Relaxed structures: I41/amd Sn(100) on Pm-3m HoHg(110)

5 cells of Sn(100) on 5 of HoHg(110), with [012] along [1-1-2]; the film is strained by +4.0% and −2.0% in the plane and −0.9% along its normal. The learned potential PET-MAD placed the film on the substrate, for up to three pairs of terminations. DFT then relaxed up to 6 Å on each side of the interface, with the rest of the substrate held and the rest of the film rigid, and the same atoms of each slab alone.

The interface (Hg25Ho25Sn40), relaxed in r2SCAN+rVV10:
90
Lattice="-7.32 5.176 0 -3.66 -10.352 0 0 0 35.84" pbc="T T F"
Hg -5.495 -7.772 7.092
Ho -7.322 -5.186 7.107
Ho -3.662 -5.186 7.107
Hg -9.155 -2.596 7.092
Hg -5.495 -2.596 7.092
Hg -1.835 -2.596 7.092
Ho -7.322 -0.01 7.107
Ho -3.662 -0.01 7.107
Hg -5.495 2.58 7.092
Ho -7.322 5.166 7.107
Ho -3.657 -7.771 9.745
Hg -9.152 -5.18 9.717
Hg -5.492 -5.18 9.717
Hg -1.832 -5.18 9.717
Ho -7.317 -2.595 9.745
Ho -3.657 -2.595 9.745
Hg -5.492 -0.004 9.717
Hg -1.832 -0.004 9.717
Ho -7.317 2.581 9.745
Ho -3.657 2.581 9.745
Hg -5.49 -7.764 12.376
Ho -7.32 -5.176 12.376
Ho -3.66 -5.176 12.376
Hg -9.15 -2.588 12.376
Hg -5.49 -2.588 12.376
Hg -1.83 -2.588 12.376
Ho -7.32 0 12.376
Ho -3.66 0 12.376
Ho 0 0 12.376
Hg -5.49 2.588 12.376
Ho -3.623 -7.752 14.879
Hg -1.883 -5.119 14.937
Ho -7.328 -2.589 14.926
Ho -3.719 -2.561 14.948
Ho -7.324 2.616 14.881
Ho -3.668 2.574 14.935
Hg -9.125 -5.17 14.99
Hg -5.486 -5.216 14.982
Hg -5.481 0.016 15.03
Hg -1.853 0.007 15.042
Hg -5.41 -7.808 17.249
Hg -9.147 -2.541 17.334
Hg -1.845 -2.45 17.26
Hg -5.491 2.568 17.331
Hg -5.618 -2.419 17.377
Ho -10.825 -5.162 17.623
Ho -7.493 0.13 17.587
Ho -7.263 -5.217 17.681
Ho -3.782 -5.062 17.721
Ho -3.633 0.056 17.868
Sn -5.07 -6.974 19.988
Sn -3.081 -2.663 19.959
Sn -8.22 -6.925 20.138
Sn -8.986 -3.82 20.06
Sn -7.29 2.248 20.07
Sn -2.09 -5.846 20.193
Sn -5.836 -3.959 20.181
Sn -6.269 -0.973 20.158
Sn -0.932 0.142 20.417
Sn -3.83 0.461 20.89
Sn -9.128 -2.801 22.948
Sn -4.89 -7.748 22.967
Sn -8.487 -5.811 23.005
Sn -3.293 -1.896 23.032
Sn -2.521 -4.897 23.069
Sn -5.627 -4.716 23.065
Sn -6.351 -1.533 23.109
Sn -7.105 1.532 23.095
Sn -0.534 -0.638 23.218
Sn -4.095 1.642 23.455
Sn -8.17 -6.932 26.041
Sn -5.176 -6.745 26.04
Sn -2.314 -5.896 26.041
Sn -8.902 -3.826 26.041
Sn -5.908 -3.639 26.04
Sn -3.046 -2.791 26.041
Sn -6.64 -0.533 26.04
Sn -3.778 0.315 26.041
Sn -0.784 0.502 26.04
Sn -7.372 2.572 26.04
Sn -4.857 -8.13 28.754
Sn -8.516 -5.534 28.755
Sn -5.589 -5.024 28.754
Sn -2.66 -4.499 28.755
Sn -9.248 -2.428 28.755
Sn -6.321 -1.919 28.754
Sn -3.392 -1.393 28.755
Sn -0.465 -0.883 28.754
Sn -7.053 1.187 28.754
Sn -4.124 1.713 28.755

The strained slab of I41/amd Sn(100) alone (Sn40), relaxed in r2SCAN+rVV10:
40
Lattice="-7.32 5.176 0 -3.66 -10.352 0 0 0 21.6" pbc="T T F"
Sn -4.518 -9.618 6.627
Sn -8.177 -7.039 6.627
Sn -5.25 -6.513 6.627
Sn -2.321 -6.004 6.627
Sn -8.909 -3.934 6.627
Sn -5.982 -3.407 6.627
Sn -3.053 -2.898 6.627
Sn -6.714 -0.302 6.627
Sn -3.785 0.207 6.627
Sn -7.446 2.804 6.627
Sn -4.886 -7.987 9.33
Sn -8.509 -5.562 9.329
Sn -5.618 -4.882 9.33
Sn -2.653 -4.527 9.329
Sn -9.241 -2.457 9.329
Sn -6.35 -1.776 9.33
Sn -3.385 -1.422 9.329
Sn -0.494 -0.741 9.33
Sn -7.082 1.33 9.33
Sn -4.117 1.684 9.329
Sn -8.197 -6.876 12.26
Sn -5.203 -6.689 12.258
Sn -2.341 -5.841 12.26
Sn -8.929 -3.77 12.26
Sn -5.935 -3.584 12.258
Sn -3.073 -2.735 12.26
Sn -6.667 -0.478 12.258
Sn -3.805 0.37 12.26
Sn -0.811 0.557 12.258
Sn -7.399 2.628 12.258
Sn -4.884 -8.074 14.973
Sn -8.543 -5.478 14.973
Sn -5.616 -4.969 14.973
Sn -2.687 -4.443 14.973
Sn -9.275 -2.373 14.973
Sn -6.348 -1.863 14.973
Sn -3.419 -1.338 14.973
Sn -0.492 -0.828 14.973
Sn -7.08 1.242 14.973
Sn -4.151 1.768 14.973
